Relaxed point defects in NdAgTi2O6 (Pmc21)

Each is one defect in a periodic cell, named by the atoms that it adds and removes. Nearby atoms may have rearranged, and its site needn't be the most stable one. Unless it was free, the lattice is the bulk crystal's, which may come from another functional.

Al in place of one Ti atom (Ag8AlNd8O48Ti15, charge -1), loosely relaxed in r2SCAN:
80
Lattice="0 10.856 0 -7.78 5.428 -5.4775 -7.78 5.428 5.4775" pbc="T T T"
Nd -7.773 9.468 -5.255
Nd -7.775 14.91 -5.298
O -9.336 7.987 -4.004
O -6.178 8.037 -3.976
O -9.318 13.416 -4.01
O -6.238 13.437 -4.011
O -7.758 9.829 -2.8
Ag -3.926 12.151 -2.756
O -7.787 15.308 -2.84
O -3.89 3.69 -2.669
Ti -5.74 4.08 -2.665
Ag -3.906 6.818 -2.73
O -11.659 9.151 -2.667
O -3.952 9.2 -2.651
Ti -9.795 9.513 -2.661
Al -5.816 9.489 -2.699
O -11.669 14.558 -2.664
Ti -9.8 14.945 -2.655
Nd -7.758 6.828 -2.543
Nd -7.762 12.204 -2.539
O -5.689 5.618 -1.609
O -5.738 11.023 -1.56
O -9.849 11.074 -1.63
O -9.867 16.499 -1.624
O -9.345 8.281 -1.257
O -6.206 8.276 -1.27
O -9.326 13.715 -1.269
O -6.236 13.704 -1.278
O -7.782 6.413 -0.1
Ag -3.921 9.526 -0.064
O -7.799 11.86 -0.062
Ag -3.916 4.094 0.002
Ti -5.758 6.816 0.043
Ag -11.689 9.505 -0.038
Ti -5.734 12.14 0.006
Ag -11.7 14.946 0.023
Ti -2.031 6.777 0.079
O -3.884 7.138 0.09
Ti -13.526 12.214 0.093
Ti -9.811 12.192 0.084
Ti -2.037 12.19 0.077
O -11.669 12.576 0.062
O -3.884 12.573 0.072
Ti -13.536 17.59 0.111
Ti -9.811 17.627 0.086
O -11.67 17.978 0.098
Nd -7.758 9.483 0.178
Nd -7.766 14.896 0.227
O -5.711 5.242 1.134
O -2.061 5.208 1.116
O -9.878 10.627 1.105
O -2.091 10.632 1.11
O -13.478 10.653 1.134
O -9.851 16.067 1.13
O -5.699 10.657 1.163
O -13.503 16.088 1.217
O -9.315 7.989 1.47
O -6.231 8.01 1.471
O -9.364 13.418 1.484
O -6.213 13.439 1.466
O -7.785 9.88 2.647
Ag -3.9 6.75 2.709
Ag -3.9 12.207 2.727
O -7.772 15.274 2.664
Ti -5.758 4.074 2.799
Ti -9.805 9.515 2.817
Ti -5.739 9.508 2.818
Ti -9.915 14.928 2.816
Nd -7.769 6.779 2.939
Nd -7.757 12.254 2.929
O -9.872 11.07 3.848
O -5.706 5.633 3.885
O -5.688 11.038 3.904
O -9.845 16.498 3.867
O -9.328 8.285 4.209
O -6.235 8.28 4.215
O -9.35 13.705 4.211
O -6.207 13.701 4.217
O -7.773 6.432 5.41
O -7.774 11.836 5.377

Al in place of one Ti atom (Ag8AlNd8O48Ti15, charge +1), loosely relaxed in r2SCAN:
80
Lattice="0 10.856 0 -7.78 5.428 -5.4775 -7.78 5.428 5.4775" pbc="T T T"
Nd -7.82 9.5 -5.317
Nd -7.798 14.906 -5.275
O -9.312 8.049 -4.012
O -6.275 8.008 -4.007
O -6.25 13.44 -4.022
O -9.384 13.462 -4.02
Al -5.949 9.34 -2.817
O -7.786 15.228 -2.766
O -3.886 3.748 -2.711
Ti -5.753 4.061 -2.682
Ag -3.918 6.793 -2.708
O -11.669 9.138 -2.677
O -4.01 9.252 -2.711
O -7.702 9.912 -2.698
Ag -3.911 12.304 -2.708
Ag -11.665 17.621 -2.719
Ti -9.819 9.518 -2.639
Nd -7.862 12.272 -2.603
O -11.691 14.576 -2.644
Ti -9.85 14.945 -2.646
Nd -7.833 6.753 -2.547
O -4.735 10.342 -1.874
O -5.735 5.547 -1.565
O -9.895 11.055 -1.58
O -9.867 16.465 -1.568
O -6.251 8.188 -1.334
O -9.366 8.265 -1.273
O -6.164 13.577 -1.312
O -9.359 13.687 -1.261
O -7.644 11.783 -0.237
O -7.805 6.433 -0.069
Ag -3.908 4.136 -0.006
Ti -5.8 6.82 0.026
Ag -11.68 9.522 0.002
Ag -11.716 14.967 0.032
Ti -2.076 6.78 0.066
O -3.914 7.102 0.06
Nd -7.768 9.467 0.143
Ti -13.582 12.198 0.085
Ti -9.871 12.227 0.071
Ti -2.056 12.241 0.083
O -3.894 12.583 0.078
Nd -7.789 14.952 0.143
Ti -13.553 17.585 0.108
Ti -9.852 17.639 0.091
O -11.693 17.993 0.093
Ag -3.839 9.471 0.173
Ti -5.793 12.311 0.203
O -11.684 12.576 0.152
O -13.52 10.654 1.15
O -9.791 10.675 1.135
O -5.713 10.676 1.118
O -9.869 16.072 1.133
O -5.744 5.228 1.152
O -2.03 5.258 1.177
O -2.029 10.714 1.196
O -13.575 16.067 1.174
O -9.345 8.013 1.467
O -6.225 8.03 1.456
O -9.308 13.428 1.452
O -6.277 13.462 1.494
Ag -3.9 6.766 2.693
O -7.782 9.85 2.68
O -7.805 15.315 2.657
Ti -5.726 4.135 2.837
Ti -9.81 9.525 2.791
Ti -5.776 9.53 2.813
Ti -9.712 15.005 2.815
Nd -7.77 6.845 2.925
Nd -7.811 12.228 2.97
O -5.682 5.668 3.881
O -9.871 11.055 3.887
O -5.722 11.081 3.878
O -9.829 16.478 3.897
O -9.352 8.275 4.202
O -6.222 8.298 4.212
O -9.383 13.711 4.192
O -6.247 13.748 4.196
O -7.765 6.431 5.381
O -7.802 11.885 5.392

Al in place of one Ti atom (Ag8AlNd8O48Ti15, atomic moments summing to 0.9 μB), loosely relaxed in r2SCAN:
80
Lattice="0 10.856 0 -7.78 5.428 -5.4775 -7.78 5.428 5.4775" pbc="T T T"
Nd -7.791 9.481 -5.271
Nd -7.775 14.903 -5.276
O -9.329 7.993 -4.001
O -6.193 8.034 -3.988
O -9.321 13.418 -3.995
O -6.222 13.435 -4.009
O -7.754 9.856 -2.804
O -7.775 15.292 -2.82
O -3.885 3.711 -2.67
Ti -5.739 4.084 -2.673
O -11.661 9.145 -2.658
Ti -9.794 9.515 -2.656
Al -5.843 9.461 -2.738
Ti -9.821 14.943 -2.657
O -3.944 9.146 -2.63
Nd -7.776 12.224 -2.56
O -11.668 14.547 -2.625
Nd -7.763 6.813 -2.541
O -5.687 5.602 -1.587
O -9.843 11.07 -1.623
O -9.855 16.493 -1.616
O -5.609 10.952 -1.545
O -9.344 8.279 -1.262
O -6.229 8.263 -1.285
O -9.321 13.706 -1.263
O -6.218 13.663 -1.282
Ag -4.152 9.589 -0.337
O -7.777 6.416 -0.087
O -7.761 11.831 -0.086
Ag -3.895 4.114 -0.019
Ag -11.679 9.507 -0.019
Ti -5.766 6.809 0.056
Ti -2.051 6.797 0.09
O -3.891 7.242 0.081
Ti -13.531 12.218 0.089
Ti -9.804 12.196 0.078
Ti -5.737 12.212 0.054
Ti -2.035 12.187 0.098
O -11.668 12.565 0.068
O -3.886 12.591 0.081
Ag -11.711 14.905 0.147
Ti -13.534 17.599 0.101
Ti -9.817 17.629 0.082
O -11.672 17.981 0.092
Nd -7.775 9.472 0.186
Nd -7.769 14.903 0.207
O -5.699 5.234 1.138
O -2.088 5.225 1.12
O -9.862 10.637 1.113
O -5.629 10.618 1.135
O -2.109 10.623 1.113
O -13.48 10.657 1.142
O -9.859 16.062 1.125
O -13.487 16.081 1.218
O -9.326 7.989 1.472
O -6.229 8.004 1.476
O -9.344 13.418 1.476
O -6.215 13.42 1.468
O -7.769 9.884 2.644
Ag -3.888 6.754 2.714
Ag -11.681 12.201 2.724
Ag -3.889 12.195 2.735
O -7.789 15.28 2.658
Ag -11.699 17.613 2.702
Ti -5.736 4.09 2.818
Ti -9.802 9.518 2.817
Ti -5.732 9.501 2.827
Ti -9.836 14.939 2.817
Nd -7.78 6.797 2.937
Nd -7.776 12.253 2.946
O -5.708 5.632 3.883
O -5.697 11.042 3.899
O -9.86 11.072 3.864
O -9.881 16.493 3.863
O -9.327 8.285 4.205
O -6.239 8.275 4.222
O -9.347 13.717 4.219
O -6.214 13.705 4.216
O -7.783 6.418 5.407
O -7.773 11.848 5.398
